Relaxed structures from a DFT study of these cases:
- bis(cyclopentadienyl)ruthenium adsorbed on a full inhibitor layer of 3-hexyne (bound by hexyne → C6H9* + ½ H2; 3.2 per nm²) on bare Ru(0001)
- the reaction RuCp2 → C10H9Ru* + H* (by C-H scission; RuCp2 = bis(cyclopentadienyl)ruthenium) at a full inhibitor layer of 3-hexyne (bound by hexyne → C6H9* + ½ H2; 3.2 per nm²) on bare Ru(0001)
- bis(cyclopentadienyl)ruthenium adsorbed on a full inhibitor layer of 3-hexyne (bound by hexyne → C6H9* + ½ H2; 3.2 per nm²), less one molecule per cell, on bare Ru(0001)
- the reaction RuCp2 → C10H9Ru* + H* (by C-H scission; RuCp2 = bis(cyclopentadienyl)ruthenium) at a full inhibitor layer of 3-hexyne (bound by hexyne → C6H9* + ½ H2; 3.2 per nm²), less one molecule per cell, on bare Ru(0001)

They can include metastable forms and reference structures, such as a clean host or a free molecule. Learned potentials proposed many of the starting structures, and made any amorphous part.

A slab (C40H55Ru101), relaxed in r2SCAN+rVV10 with the first 50 atoms held:
196
Lattice="13.485 0 0 -6.7425 11.6784 0 0 0 27.5" pbc="T T F"
Ru 0 1.557 6
Ru 2.697 1.557 6
Ru 5.394 1.557 6
Ru 8.091 1.557 6
Ru 10.788 1.557 6
Ru -1.349 3.893 6
Ru 1.348 3.893 6
Ru 4.045 3.893 6
Ru 6.742 3.893 6
Ru 9.439 3.893 6
Ru -2.697 6.229 6
Ru 0 6.229 6
Ru 2.697 6.229 6
Ru 5.394 6.229 6
Ru 8.091 6.229 6
Ru -4.046 8.564 6
Ru -1.349 8.564 6
Ru 1.348 8.564 6
Ru 4.045 8.564 6
Ru 6.742 8.564 6
Ru -5.394 10.9 6
Ru -2.697 10.9 6
Ru 0 10.9 6
Ru 2.697 10.9 6
Ru 5.394 10.9 6
Ru 1.348 0.779 8.126
Ru 4.045 0.779 8.126
Ru 6.742 0.779 8.126
Ru 9.439 0.779 8.126
Ru 12.136 0.779 8.126
Ru 0 3.114 8.126
Ru 2.697 3.114 8.126
Ru 5.394 3.114 8.126
Ru 8.091 3.114 8.126
Ru 10.788 3.114 8.126
Ru -1.349 5.45 8.126
Ru 1.348 5.45 8.126
Ru 4.045 5.45 8.126
Ru 6.742 5.45 8.126
Ru 9.439 5.45 8.126
Ru -2.697 7.786 8.126
Ru 0 7.786 8.126
Ru 2.697 7.786 8.126
Ru 5.394 7.786 8.126
Ru 8.091 7.786 8.126
Ru -4.046 10.121 8.126
Ru -1.349 10.121 8.126
Ru 1.348 10.121 8.126
Ru 4.045 10.121 8.126
Ru 6.742 10.121 8.126
Ru -0.01 1.551 10.24
Ru 10.791 1.56 10.232
Ru -1.353 3.888 10.237
Ru 1.341 3.901 10.204
Ru 4.044 3.877 10.227
Ru 9.437 3.908 10.23
Ru 0.001 6.24 10.248
Ru 2.7 6.21 10.238
Ru -4.044 8.557 10.212
Ru -1.34 8.57 10.237
Ru 1.358 8.568 10.238
Ru 4.04 8.56 10.234
Ru -5.389 10.882 10.25
Ru -2.7 10.897 10.246
Ru 0.012 10.905 10.233
Ru 2.698 10.918 10.248
Ru 5.396 10.896 10.243
Ru 2.702 1.568 10.251
Ru 5.407 1.573 10.253
Ru 8.094 1.56 10.25
Ru 6.729 3.878 10.255
Ru -2.694 6.242 10.263
Ru 5.386 6.209 10.268
Ru 8.098 6.236 10.268
Ru 6.74 8.573 10.251
Ru 4.008 0.75 12.278
Ru 1.366 0.756 12.274
Ru 2.689 3.075 12.325
Ru 8.071 3.13 12.334
Ru 10.741 3.2 12.339
Ru 1.326 5.443 12.268
Ru -1.309 5.467 12.288
Ru 6.751 5.483 12.297
Ru 2.668 7.724 12.347
Ru 0.002 7.78 12.349
Ru 5.439 7.777 12.286
Ru -1.341 10.126 12.263
Ru 1.315 10.139 12.35
Ru 6.725 10.153 12.289
Ru 6.781 0.727 12.386
Ru 12.148 0.73 12.384
Ru 9.474 0.824 12.353
Ru 0.03 3.14 12.368
Ru 4.043 5.511 12.386
Ru 9.472 5.513 12.365
Ru -2.616 7.755 12.351
Ru 8.003 7.753 12.381
Ru -4.028 10.141 12.357
Ru 4.064 10.111 12.392
Ru 5.411 3.109 12.721
C -1.32 2.311 13.789
C -4.087 8.504 13.77
C 2.671 9.198 13.808
C 10.882 1.734 13.868
C -3.971 7.095 13.919
C 1.367 8.644 13.902
C 4.24 4.208 14.04
C 6.459 1.959 14.082
C 3.57 2.995 14.116
C 7.126 3.17 14.141
C -0.301 2.999 14.513
C -4.038 9.756 14.487
C 3.726 9.822 14.541
H 5.307 0.244 14.579
C 6.298 0.694 14.644
C 4.309 5.5 14.591
H -1.407 4.83 14.792
H 5.297 5.921 14.768
H 5.104 8.169 14.835
H 7.329 9.886 14.767
H -1.294 8.007 14.909
H 2.81 1.247 15.043
H 0.461 2.361 14.957
H -3.086 9.958 14.979
H 3.44 10.758 15.01
H 9.421 0.821 15.128
H 7.25 5.064 15.1
H -0.892 9.702 15.144
C 10.264 1.503 15.227
H 9.621 5.404 15.232
C -5.242 10.279 15.227
H -5.303 11.372 15.185
C 3.374 2.14 15.336
C -0.648 4.231 15.312
H 2.288 5.493 15.294
C 9.632 6.492 15.305
C 0.804 8.361 15.29
C 7.32 4.007 15.369
H 3.099 7.053 15.438
C 4.711 9.041 15.371
H 9.83 2.457 15.549
H 0.225 4.87 15.465
C 3.238 5.98 15.527
H 0.951 7.299 15.501
C -0.666 8.69 15.488
H 1.071 11.056 15.481
H 5.558 9.669 15.645
H 4.35 1.784 15.682
H 8.365 3.872 15.676
H -2.861 6.754 15.695
C 7.146 0.187 15.784
H 7.57 6.971 15.807
H 11.864 0.188 15.859
H 1.41 8.911 16.021
H 7.755 0.988 16.202
H 1.769 3.34 16.209
C 11.251 0.992 16.273
H 5.369 3.877 16.305
H -1.055 3.975 16.302
C 8.558 6.981 16.276
H 4.254 8.686 16.305
H -5.237 9.998 16.289
C 2.68 2.828 16.514
H -0.932 8.62 16.545
H 11.925 1.785 16.597
C 6.413 3.698 16.555
H 3.492 5.762 16.572
H 8.749 8.006 16.591
H -2.928 11.469 16.627
H -0.236 11.481 16.584
H 6.511 2.659 16.876
H 3.333 3.566 16.981
H 10.73 0.61 17.154
H 8.525 6.351 17.169
H 2.425 2.08 17.268
H 0.347 0.439 17.375
H 6.672 4.338 17.403
H -3.096 8.98 17.647
C -2.752 11.193 17.655
C -2.846 9.875 18.197
H 6.869 9.59 18.29
C 0.506 0.118 18.393
H 4.507 1.468 18.622
C 4.354 0.403 18.713
C 7.135 10.457 18.877
Ru -4.307 11.158 19.174
C 0.865 0.956 19.492
H 1.021 2.023 19.451
C -2.543 9.948 19.591
C -2.26 11.312 19.91
H -2.527 9.119 20.281
C 7.429 10.467 20.275
C 0.978 0.134 20.656
H 4.75 0.015 20.883
H 7.427 9.609 20.929
H 1.235 0.472 21.648

A slab (C40H55Ru101), relaxed in r2SCAN+rVV10 with the first 50 atoms held:
196
Lattice="13.485 0 0 -6.7425 11.6784 0 0 0 27.5" pbc="T T F"
Ru 0 1.557 6
Ru 2.697 1.557 6
Ru 5.394 1.557 6
Ru 8.091 1.557 6
Ru 10.788 1.557 6
Ru -1.349 3.893 6
Ru 1.348 3.893 6
Ru 4.045 3.893 6
Ru 6.742 3.893 6
Ru 9.439 3.893 6
Ru -2.697 6.229 6
Ru 0 6.229 6
Ru 2.697 6.229 6
Ru 5.394 6.229 6
Ru 8.091 6.229 6
Ru -4.046 8.564 6
Ru -1.349 8.564 6
Ru 1.348 8.564 6
Ru 4.045 8.564 6
Ru 6.742 8.564 6
Ru -5.394 10.9 6
Ru -2.697 10.9 6
Ru 0 10.9 6
Ru 2.697 10.9 6
Ru 5.394 10.9 6
Ru 1.348 0.779 8.126
Ru 4.045 0.779 8.126
Ru 6.742 0.779 8.126
Ru 9.439 0.779 8.126
Ru 12.136 0.779 8.126
Ru 0 3.114 8.126
Ru 2.697 3.114 8.126
Ru 5.394 3.114 8.126
Ru 8.091 3.114 8.126
Ru 10.788 3.114 8.126
Ru -1.349 5.45 8.126
Ru 1.348 5.45 8.126
Ru 4.045 5.45 8.126
Ru 6.742 5.45 8.126
Ru 9.439 5.45 8.126
Ru -2.697 7.786 8.126
Ru 0 7.786 8.126
Ru 2.697 7.786 8.126
Ru 5.394 7.786 8.126
Ru 8.091 7.786 8.126
Ru -4.046 10.121 8.126
Ru -1.349 10.121 8.126
Ru 1.348 10.121 8.126
Ru 4.045 10.121 8.126
Ru 6.742 10.121 8.126
Ru -0.01 1.551 10.239
Ru 8.094 1.56 10.249
Ru 10.79 1.56 10.233
Ru -1.352 3.888 10.237
Ru 1.341 3.901 10.203
Ru 4.044 3.877 10.227
Ru 9.438 3.908 10.231
Ru 0.001 6.239 10.248
Ru 2.7 6.209 10.238
Ru -4.044 8.558 10.212
Ru -1.339 8.57 10.238
Ru 1.358 8.568 10.238
Ru 4.04 8.56 10.234
Ru -2.701 10.896 10.246
Ru 0.011 10.904 10.232
Ru 2.698 10.918 10.248
Ru 5.396 10.895 10.243
Ru 2.702 1.568 10.252
Ru 5.407 1.574 10.252
Ru 6.729 3.878 10.255
Ru -2.695 6.241 10.262
Ru 5.385 6.209 10.268
Ru 8.098 6.237 10.268
Ru 6.74 8.573 10.25
Ru -5.389 10.883 10.25
Ru 1.365 0.755 12.274
Ru 4.009 0.75 12.277
Ru 2.69 3.075 12.326
Ru 8.072 3.13 12.334
Ru 10.745 3.198 12.339
Ru 1.326 5.441 12.268
Ru -1.31 5.467 12.288
Ru 6.751 5.482 12.297
Ru 2.67 7.723 12.346
Ru -2.615 7.755 12.35
Ru 0.003 7.78 12.35
Ru 5.439 7.777 12.286
Ru -1.341 10.126 12.264
Ru 6.725 10.152 12.289
Ru 6.782 0.727 12.384
Ru 12.147 0.731 12.383
Ru 9.475 0.825 12.353
Ru 0.03 3.14 12.367
Ru 4.043 5.51 12.386
Ru 9.471 5.514 12.365
Ru 8.005 7.753 12.381
Ru -4.029 10.141 12.355
Ru 1.315 10.139 12.35
Ru 4.063 10.11 12.39
Ru 5.413 3.11 12.721
C -1.317 2.307 13.79
C -4.08 8.505 13.769
C 2.666 9.204 13.807
C 10.883 1.734 13.871
C -3.972 7.095 13.919
C 1.366 8.638 13.901
C 4.244 4.207 14.041
C 6.46 1.957 14.081
C 3.57 2.996 14.117
C 7.13 3.167 14.141
C -0.297 2.997 14.512
C -4.03 9.758 14.486
C 3.723 9.827 14.539
H 5.307 0.242 14.578
C 6.298 0.692 14.642
C 4.315 5.498 14.594
H -1.426 4.808 14.81
H 5.303 5.921 14.764
H 5.09 8.167 14.842
H 7.34 9.866 14.793
H -1.292 8.005 14.906
H 2.813 1.247 15.048
H 0.47 2.36 14.951
H -3.075 9.962 14.971
H 3.44 10.766 15.002
H 9.423 0.831 15.139
H 7.256 5.06 15.1
C 10.269 1.509 15.234
H 9.615 5.405 15.232
H -0.889 9.697 15.159
C -5.23 10.278 15.234
H -5.306 11.369 15.173
C 3.377 2.14 15.338
C -0.642 4.227 15.313
H 2.3 5.484 15.313
C 9.627 6.493 15.305
C 0.806 8.352 15.29
C 7.326 4.002 15.369
H 0.223 4.883 15.437
H 3.102 7.051 15.435
C 4.704 9.046 15.373
C 3.248 5.98 15.533
H 0.952 7.289 15.497
C -0.663 8.681 15.491
H 1.072 11.052 15.476
H 9.841 2.465 15.555
H 5.556 9.67 15.64
H 4.354 1.786 15.681
H 8.37 3.867 15.675
H -2.866 6.754 15.697
C 7.148 0.184 15.781
H 7.565 6.975 15.802
H 11.861 0.184 15.868
H 1.414 8.899 16.022
H 7.759 0.984 16.196
H 1.767 3.327 16.221
C 11.257 0.997 16.278
H 5.376 3.877 16.307
H -1.015 3.97 16.316
C 8.552 6.984 16.274
H 4.246 8.7 16.31
H -5.205 10.016 16.299
C 2.689 2.83 16.518
H -0.93 8.6 16.549
H 11.94 1.785 16.592
C 6.419 3.693 16.556
H 3.512 5.774 16.578
H 8.743 8.009 16.587
H -2.892 11.446 16.64
H -0.232 11.478 16.582
H 6.513 2.652 16.871
H 3.338 3.581 16.969
H 10.737 0.627 17.165
H 8.516 6.355 17.166
H 0.388 0.481 17.34
H 2.454 2.085 17.283
H 6.682 4.327 17.406
H -3.101 8.97 17.683
C -2.734 11.179 17.674
C -2.851 9.867 18.228
H 6.862 9.637 18.26
C 0.527 0.16 18.361
H 4.535 1.459 18.628
C 4.368 0.396 18.728
C 7.132 10.502 18.848
Ru -4.308 11.177 19.173
H 1.053 2.062 19.421
C 0.882 0.998 19.463
C -2.566 9.952 19.626
C -2.272 11.316 19.935
H -2.569 9.13 20.324
C 7.406 10.513 20.251
C 0.967 0.178 20.631
H 4.727 0.026 20.908
H 7.384 9.657 20.907
H 1.215 0.515 21.625

A slab (C40H55Ru101), relaxed in r2SCAN+rVV10 with the first 50 atoms held:
196
Lattice="13.485 0 0 -6.7425 11.6784 0 0 0 27.5" pbc="T T F"
Ru 0 1.557 6
Ru 2.697 1.557 6
Ru 5.394 1.557 6
Ru 8.091 1.557 6
Ru 10.788 1.557 6
Ru -1.349 3.893 6
Ru 1.348 3.893 6
Ru 4.045 3.893 6
Ru 6.742 3.893 6
Ru 9.439 3.893 6
Ru -2.697 6.229 6
Ru 0 6.229 6
Ru 2.697 6.229 6
Ru 5.394 6.229 6
Ru 8.091 6.229 6
Ru -4.046 8.564 6
Ru -1.349 8.564 6
Ru 1.348 8.564 6
Ru 4.045 8.564 6
Ru 6.742 8.564 6
Ru -5.394 10.9 6
Ru -2.697 10.9 6
Ru 0 10.9 6
Ru 2.697 10.9 6
Ru 5.394 10.9 6
Ru 1.348 0.779 8.126
Ru 4.045 0.779 8.126
Ru 6.742 0.779 8.126
Ru 9.439 0.779 8.126
Ru 12.136 0.779 8.126
Ru 0 3.114 8.126
Ru 2.697 3.114 8.126
Ru 5.394 3.114 8.126
Ru 8.091 3.114 8.126
Ru 10.788 3.114 8.126
Ru -1.349 5.45 8.126
Ru 1.348 5.45 8.126
Ru 4.045 5.45 8.126
Ru 6.742 5.45 8.126
Ru 9.439 5.45 8.126
Ru -2.697 7.786 8.126
Ru 0 7.786 8.126
Ru 2.697 7.786 8.126
Ru 5.394 7.786 8.126
Ru 8.091 7.786 8.126
Ru -4.046 10.121 8.126
Ru -1.349 10.121 8.126
Ru 1.348 10.121 8.126
Ru 4.045 10.121 8.126
Ru 6.742 10.121 8.126
Ru -0.01 1.561 10.247
Ru 2.709 1.568 10.246
Ru 5.412 1.573 10.25
Ru 10.785 1.575 10.233
Ru 1.345 3.894 10.227
Ru 4.053 3.887 10.221
Ru 9.455 3.9 10.227
Ru -2.687 6.24 10.244
Ru 2.699 6.207 10.224
Ru 8.103 6.231 10.248
Ru -4.044 8.557 10.237
Ru 1.343 8.576 10.239
Ru 4.038 8.553 10.225
Ru 6.743 8.581 10.211
Ru -5.399 10.887 10.244
Ru 0.007 10.895 10.24
Ru 2.697 10.903 10.238
Ru 5.397 10.894 10.213
Ru 8.085 1.566 10.252
Ru -1.347 3.889 10.264
Ru 6.733 3.868 10.251
Ru 5.385 6.215 10.262
Ru -0.005 6.265 10.252
Ru -1.335 8.558 10.273
Ru -2.706 10.89 10.257
Ru 1.357 0.786 12.265
Ru 4.036 0.761 12.264
Ru 9.439 0.779 12.3
Ru 12.145 0.754 12.318
Ru 0.045 3.073 12.305
Ru 2.724 3.086 12.306
Ru 8.097 3.146 12.332
Ru 1.342 5.441 12.276
Ru 9.458 5.42 12.277
Ru -1.363 5.467 12.32
Ru 6.771 5.491 12.268
Ru 2.707 7.741 12.327
Ru 8.076 7.734 12.336
Ru 5.454 7.785 12.265
Ru 1.342 10.147 12.343
Ru 4.106 10.113 12.328
Ru 6.757 10.123 12.262
Ru -1.327 10.165 12.287
Ru 6.769 0.727 12.389
Ru 10.819 3.113 12.368
Ru 4.062 5.528 12.393
Ru -2.76 7.813 12.434
Ru -4.046 10.215 12.411
Ru 0.066 7.749 12.622
Ru 5.439 3.147 12.69
H -1.341 8.515 13.356
C 2.902 9.055 13.827
C 11.142 1.839 13.988
C -3.707 8.879 13.986
C 1.501 8.924 14.015
C 6.48 2.046 14.057
C 3.651 3.085 14.094
C 7.174 3.245 14.138
C 4.338 4.287 14.055
C -0.121 6.31 14.115
C -4.401 7.699 14.084
C 12.456 1.408 14.214
H 9.447 0.507 14.403
H 2.024 5.755 14.526
H 5.571 5.937 14.544
C 3.982 9.743 14.459
H 5.346 0.356 14.629
C 0.983 5.467 14.574
C 4.565 5.539 14.632
H 5.478 8.153 14.565
C -3.521 10.12 14.615
H 0.754 0.487 14.71
C 6.317 0.829 14.691
C -1.314 5.635 14.661
H -2.297 6.067 14.73
H -2.504 10.494 14.666
H 3.686 1.149 14.95
C 9.998 1.372 14.87
H 9.25 2.157 14.902
H 3.669 10.612 15.029
C -0.048 1.12 15.098
H 7.224 5.145 15.06
H 9.151 5.855 15.102
C 5.168 9.068 15.095
H 6.029 9.746 15.096
H -0.681 10.071 15.148
C 3.401 2.163 15.248
C 0.48 4.265 15.181
H 2.316 2.089 15.341
C -0.936 4.378 15.256
C 8.913 6.894 15.334
C 7.223 4.105 15.374
H 1.079 3.435 15.501
H -1.022 8.385 15.499
C 1.074 8.888 15.46
H -1.628 3.633 15.611
H 7.841 6.893 15.569
H 3.44 7.063 15.704
C -0.374 9.22 15.749
H -5.361 10.082 15.746
H 1.102 11.372 15.741
H 9.367 3.993 15.796
H 1.294 7.885 15.842
C -4.365 10.527 15.793
C 7.121 0.487 15.913
H 6.301 3.965 15.946
C 3.854 6.063 15.854
H -4.474 11.605 15.866
H 1.744 9.563 16.013
H 4.964 8.776 16.135
H 3.042 5.413 16.174
H 11.234 0.269 16.287
C 10.401 0.97 16.286
H 7.663 1.362 16.257
C 8.411 3.916 16.32
H -2.773 7.639 16.3
Ru -0.057 5.806 16.548
C 0.046 1.425 16.564
H 5.11 2.448 16.555
C 4.022 2.498 16.596
C -3.791 7.35 16.561
H 6.461 0.161 16.72
H 4.574 6.131 16.68
H -3.884 10.199 16.722
H 9.572 0.516 16.828
H 10.712 1.858 16.842
H 8.388 2.959 16.84
H -0.518 9.472 16.803
H 1.058 1.725 16.855
H -0.637 2.211 16.879
H 3.74 3.499 16.93
H -4.273 8.197 17.045
H 8.378 4.698 17.083
H -0.181 0.529 17.157
H -3.727 6.54 17.291
H 3.687 1.783 17.353
H 1.158 8.068 18.092
C 0.613 7.145 18.208
H -1.514 7.816 18.191
H 2.243 5.611 18.339
C 1.189 5.843 18.322
C -0.799 7.013 18.266
C -1.115 5.631 18.429
C 0.118 4.903 18.469
H -2.105 5.209 18.514
H 0.224 3.836 18.597

A slab (C40H55Ru101), relaxed in r2SCAN+rVV10 with the first 50 atoms held:
196
Lattice="13.485 0 0 -6.7425 11.6784 0 0 0 27.5" pbc="T T F"
Ru 0 1.557 6
Ru 2.697 1.557 6
Ru 5.394 1.557 6
Ru 8.091 1.557 6
Ru 10.788 1.557 6
Ru -1.349 3.893 6
Ru 1.348 3.893 6
Ru 4.045 3.893 6
Ru 6.742 3.893 6
Ru 9.439 3.893 6
Ru -2.697 6.229 6
Ru 0 6.229 6
Ru 2.697 6.229 6
Ru 5.394 6.229 6
Ru 8.091 6.229 6
Ru -4.046 8.564 6
Ru -1.349 8.564 6
Ru 1.348 8.564 6
Ru 4.045 8.564 6
Ru 6.742 8.564 6
Ru -5.394 10.9 6
Ru -2.697 10.9 6
Ru 0 10.9 6
Ru 2.697 10.9 6
Ru 5.394 10.9 6
Ru 1.348 0.779 8.126
Ru 4.045 0.779 8.126
Ru 6.742 0.779 8.126
Ru 9.439 0.779 8.126
Ru 12.136 0.779 8.126
Ru 0 3.114 8.126
Ru 2.697 3.114 8.126
Ru 5.394 3.114 8.126
Ru 8.091 3.114 8.126
Ru 10.788 3.114 8.126
Ru -1.349 5.45 8.126
Ru 1.348 5.45 8.126
Ru 4.045 5.45 8.126
Ru 6.742 5.45 8.126
Ru 9.439 5.45 8.126
Ru -2.697 7.786 8.126
Ru 0 7.786 8.126
Ru 2.697 7.786 8.126
Ru 5.394 7.786 8.126
Ru 8.091 7.786 8.126
Ru -4.046 10.121 8.126
Ru -1.349 10.121 8.126
Ru 1.348 10.121 8.126
Ru 4.045 10.121 8.126
Ru 6.742 10.121 8.126
Ru -0.01 1.561 10.246
Ru 2.708 1.568 10.246
Ru 5.412 1.573 10.249
Ru 10.785 1.575 10.233
Ru 1.346 3.894 10.226
Ru 4.053 3.887 10.221
Ru 9.455 3.899 10.228
Ru -2.687 6.24 10.244
Ru 2.699 6.207 10.224
Ru 8.103 6.231 10.248
Ru -4.044 8.557 10.237
Ru 1.342 8.576 10.238
Ru 4.038 8.553 10.226
Ru 6.743 8.581 10.211
Ru -5.399 10.887 10.244
Ru 0.007 10.895 10.24
Ru 2.698 10.903 10.239
Ru 5.397 10.894 10.214
Ru 8.085 1.566 10.252
Ru -1.347 3.889 10.264
Ru 6.733 3.868 10.251
Ru 5.385 6.215 10.262
Ru -0.005 6.265 10.252
Ru -1.335 8.558 10.273
Ru -2.706 10.89 10.257
Ru 1.356 0.787 12.265
Ru 4.036 0.761 12.264
Ru 9.439 0.779 12.3
Ru 12.145 0.754 12.319
Ru 0.046 3.074 12.304
Ru 2.724 3.086 12.306
Ru 8.097 3.146 12.333
Ru 1.343 5.441 12.276
Ru 9.458 5.42 12.277
Ru -1.363 5.467 12.319
Ru 6.771 5.491 12.268
Ru 2.708 7.742 12.325
Ru 8.076 7.734 12.336
Ru 5.455 7.785 12.265
Ru 1.342 10.146 12.343
Ru 4.105 10.112 12.329
Ru 6.757 10.122 12.262
Ru -1.328 10.164 12.287
Ru 6.769 0.726 12.39
Ru 10.82 3.113 12.368
Ru 4.062 5.528 12.393
Ru -2.759 7.813 12.435
Ru -4.046 10.215 12.41
Ru 0.067 7.749 12.624
Ru 5.439 3.147 12.69
H -1.34 8.516 13.356
C 2.898 9.054 13.828
C 11.142 1.837 13.988
C -3.706 8.879 13.986
C 1.497 8.922 14.015
C 6.482 2.047 14.056
C 3.653 3.083 14.093
C 7.174 3.247 14.138
C 4.337 4.286 14.055
C -0.121 6.309 14.116
C -4.399 7.699 14.083
C 12.456 1.404 14.215
H 9.442 0.513 14.407
H 2.024 5.749 14.522
H 5.568 5.938 14.545
C 3.978 9.743 14.461
H 5.347 0.358 14.629
C 0.983 5.465 14.574
C 4.563 5.538 14.633
H 5.476 8.156 14.569
C -3.523 10.12 14.616
H 0.751 0.48 14.71
C 6.32 0.828 14.689
C -1.314 5.634 14.662
H -2.298 6.066 14.729
H -2.508 10.498 14.667
H 3.68 1.145 14.945
C 9.997 1.375 14.873
H 9.253 2.163 14.906
H 3.662 10.613 15.029
C -0.049 1.114 15.098
H 7.222 5.147 15.061
H 9.145 5.852 15.099
C 5.163 9.069 15.1
H 6.022 9.748 15.106
H -0.685 10.07 15.148
C 3.403 2.16 15.246
C 0.479 4.263 15.181
H 2.318 2.092 15.345
C -0.937 4.377 15.257
C 8.913 6.893 15.333
C 7.218 4.106 15.375
H 1.077 3.432 15.502
H -1.025 8.384 15.499
C 1.071 8.889 15.461
H -1.63 3.634 15.614
H 7.842 6.898 15.57
H 3.432 7.057 15.707
H -5.363 10.075 15.745
H 1.101 11.368 15.741
H 9.36 3.995 15.811
H 1.294 7.887 15.844
C -0.377 9.219 15.75
C -4.37 10.525 15.793
C 7.123 0.486 15.911
H 6.293 3.968 15.942
C 3.851 6.059 15.856
H -4.484 11.603 15.863
H 1.74 9.566 16.011
H 4.954 8.776 16.139
H 3.041 5.406 16.175
H 11.231 0.268 16.288
C 10.402 0.972 16.288
H 7.668 1.359 16.252
C 8.401 3.917 16.328
H -2.763 7.614 16.298
H 5.119 2.431 16.548
Ru -0.056 5.807 16.547
C 0.048 1.421 16.563
C 4.031 2.489 16.593
C -3.785 7.343 16.559
H 6.461 0.164 16.719
H 4.57 6.128 16.681
H -3.889 10.202 16.724
H 9.571 0.521 16.831
H 10.717 1.859 16.844
H 8.375 2.959 16.847
H -0.522 9.471 16.803
H 1.062 1.716 16.853
H -0.63 2.212 16.877
H 3.758 3.491 16.93
H -4.255 8.2 17.038
H 8.363 4.697 17.091
H -0.184 0.528 17.157
H 3.694 1.775 17.35
H -3.736 6.536 17.293
H 1.15 8.077 18.083
C 0.61 7.151 18.204
H -1.521 7.808 18.188
H 2.251 5.629 18.334
C 1.195 5.853 18.32
C -0.8 7.01 18.265
C -1.107 5.627 18.43
C 0.131 4.907 18.469
H -2.094 5.198 18.518
H 0.243 3.84 18.597
